Relaxed point defects in Ni2Pt (I41/amd)

Each is one defect in a periodic cell, named by the atoms that it adds and removes. Nearby atoms may have rearranged, and its site needn't be the most stable one. Unless it was free, the lattice is the bulk crystal's, which may come from another functional.

One Pt vacancy (Ni72Pt35, net moment 75.5 μB), relaxed in r2SCAN:
107
Lattice="10.961 0 0 -5.4805 -5.4805 11.077 0 -21.9221 22.1539" pbc="T T T"
Pt 0 -0.913 0.985
Pt 3.657 -0.914 0.981
Pt 7.304 -0.914 0.981
Ni 0 -2.746 2.776
Ni 3.664 -2.744 2.791
Ni 7.297 -2.744 2.791
Pt 3.734 -4.567 4.63
Pt 7.227 -4.567 4.63
Ni 1.843 -2.748 4.578
Ni 5.481 -2.742 4.588
Ni 9.118 -2.748 4.578
Ni 0 -6.39 6.512
Ni 3.704 -6.352 6.5
Ni 7.257 -6.352 6.5
Pt -1.86 -4.567 6.524
Pt 1.86 -4.567 6.524
Ni 0 -8.23 8.32
Ni 3.655 -8.2 8.308
Ni 7.306 -8.2 8.308
Ni 1.84 -6.392 8.296
Ni 9.121 -6.392 8.296
Ni 5.481 -6.348 8.254
Ni 0 -4.567 8.293
Ni 3.707 -4.567 8.262
Ni 7.254 -4.567 8.262
Pt 1.837 -8.218 10.088
Pt 5.481 -8.217 10.089
Pt 9.124 -8.218 10.088
Ni 0 -6.401 10.099
Ni 3.657 -6.388 10.087
Ni 7.304 -6.388 10.087
Ni 0 -11.869 12.056
Ni 3.651 -11.876 12.056
Ni 7.31 -11.876 12.056
Pt -1.833 -10.048 12.075
Pt 1.833 -10.048 12.075
Pt 5.481 -10.048 12.06
Ni -3.651 -8.219 12.056
Ni 0 -8.226 12.056
Ni 3.651 -8.219 12.056
Ni 3.65 -13.696 13.841
Ni 7.311 -13.696 13.841
Ni -1.817 -11.87 13.868
Ni 1.817 -11.87 13.868
Ni 5.481 -11.869 13.853
Ni -3.631 -10.048 13.873
Ni 0 -10.048 13.86
Ni 3.631 -10.048 13.873
Pt 1.826 -13.702 15.629
Pt 5.481 -13.699 15.633
Pt 9.135 -13.702 15.629
Pt 5.481 -10.048 15.632
Ni 0 -11.873 15.665
Ni 3.638 -11.866 15.655
Ni 7.323 -11.866 15.655
Pt 0 -17.386 17.609
Pt 3.654 -17.349 17.6
Pt 7.307 -17.349 17.6
Ni -1.818 -15.528 17.589
Ni 1.818 -15.528 17.589
Ni 5.481 -15.528 17.593
Pt -3.654 -13.707 17.6
Pt 0 -13.67 17.609
Pt 3.654 -13.707 17.6
Ni 1.826 -17.376 19.385
Ni 9.135 -17.376 19.385
Ni 5.481 -17.346 19.397
Ni -3.639 -15.528 19.388
Ni 0 -15.528 19.371
Ni 3.639 -15.528 19.388
Ni 1.823 -19.188 21.164
Ni 5.481 -19.174 21.176
Ni 9.138 -19.188 21.164
Pt 0 -17.358 21.166
Pt 3.643 -17.358 21.165
Pt 7.318 -17.358 21.165
Ni -1.825 -15.528 21.195
Ni 1.825 -15.528 21.195
Ni 5.481 -15.528 21.185
Ni -1.826 -21.009 23.117
Ni 1.826 -21.009 23.117
Ni 5.481 -21.009 23.094
Pt -3.657 -19.181 23.135
Pt 0 -19.182 23.139
Pt 3.657 -19.181 23.135
Ni 1.831 -22.841 24.918
Ni 5.481 -22.83 24.916
Ni 9.13 -22.841 24.918
Ni 0 -21.009 24.921
Ni 3.666 -21.009 24.922
Ni 7.295 -21.009 24.922
Ni 5.481 -19.188 24.916
Pt 0 -22.837 26.71
Pt 3.654 -22.835 26.706
Pt 7.307 -22.835 26.706
Ni -1.828 -21.009 26.714
Ni 1.828 -21.009 26.714
Ni 5.481 -21.009 26.722
Ni 0 -24.666 28.666
Ni 3.704 -24.704 28.654
Ni 7.257 -24.704 28.654
Ni -1.84 -24.664 30.45
Ni 1.84 -24.664 30.45
Ni 5.481 -24.708 30.408
Pt -1.827 -26.489 32.238
Pt 1.827 -26.489 32.238
Pt 5.481 -26.489 32.206
